Relaxed structures from a DFT study of one Au atom on free-standing monolayer 1H-NbS2 with two S vacancies, one in each face and as close as they can be

They can include metastable forms and reference structures, such as a clean host or a free molecule. Learned potentials proposed many of the starting structures, and made any amorphous part.

A slab (AuNb16S30), relaxed in rev-vdW-DF2:
47
Lattice="13.3287 0 0 -6.6643 11.543 0 0 0 17" pbc="T T F"
S -1.65 2.881 6.893
S 1.645 2.881 6.895
S 5.005 2.894 6.923
S 8.314 2.895 6.923
S 6.66 5.761 6.921
S -4.995 8.676 6.892
S 4.992 8.678 6.894
S -3.347 11.531 6.891
S 3.344 11.533 6.893
S 6.662 0.011 6.974
S -0.003 5.752 6.951
S 3.335 5.769 6.978
S 9.986 5.768 6.973
S -1.681 8.666 6.95
S 1.681 8.668 6.951
Nb 4.966 1.008 8.5
Nb 8.359 1.01 8.5
Nb 1.875 1.076 8.471
Nb 11.452 1.083 8.474
Nb -0.002 3.838 8.516
Nb 3.356 3.798 8.504
Nb 9.969 3.799 8.499
Nb 6.656 3.852 8.506
Nb -1.651 6.742 8.517
Nb 1.646 6.745 8.52
Nb 5.053 6.737 8.503
Nb 8.274 6.738 8.499
Nb 6.666 9.382 8.47
Nb -3.336 9.621 8.514
Nb 0 9.602 8.518
Nb 3.339 9.627 8.515
S 6.663 0.022 10.044
S 3.345 5.764 10.045
S 9.976 5.762 10.043
Au 13.326 0.002 10.109
S -1.663 2.89 10.095
S 1.654 2.888 10.094
S 5.007 2.892 10.087
S 8.316 2.894 10.083
S -0.004 5.752 10.085
S 6.662 5.761 10.087
S -4.995 8.661 10.093
S -1.683 8.667 10.084
S 1.682 8.67 10.085
S 4.989 8.667 10.093
S -3.334 11.538 10.095
S 3.329 11.538 10.095

A slab (Nb16S30), relaxed in rev-vdW-DF2:
46
Lattice="13.3287 0 0 -6.6643 11.543 0 0 0 17" pbc="T T F"
S 6.66 0.034 6.906
S 3.256 0.061 6.949
S 10.061 0.063 6.943
S 1.65 2.845 6.95
S 11.665 2.842 6.943
S -3.338 5.802 6.906
S 0 5.792 6.941
S 3.33 5.802 6.911
S -1.675 8.691 6.945
S 1.673 8.691 6.942
S 8.264 8.736 6.95
S 4.977 2.906 6.95
S 8.342 2.908 6.951
S 6.661 5.823 6.951
S 5.051 8.735 6.95
Nb 1.638 0.972 8.501
Nb 5.044 0.975 8.5
Nb 8.29 0.972 8.5
Nb 11.674 0.984 8.501
Nb -0.012 3.856 8.5
Nb 3.341 3.917 8.5
Nb 6.671 3.872 8.5
Nb 9.993 3.921 8.5
Nb -1.685 6.743 8.5
Nb 4.968 6.735 8.5
Nb 8.368 6.731 8.5
Nb 1.686 6.751 8.5
Nb -3.346 9.656 8.5
Nb 0.007 9.674 8.5
Nb 3.344 9.669 8.5
Nb 6.666 9.683 8.5
S 1.65 2.845 10.05
S 4.977 2.906 10.05
S 8.342 2.908 10.049
S 6.662 5.823 10.05
S 6.66 0.033 10.094
S 3.256 0.061 10.051
S 10.061 0.063 10.058
S 11.665 2.842 10.057
S -3.338 5.801 10.094
S 0 5.792 10.058
S 3.33 5.801 10.088
S -1.675 8.691 10.055
S 1.673 8.69 10.058
S 5.051 8.735 10.05
S 8.264 8.736 10.051
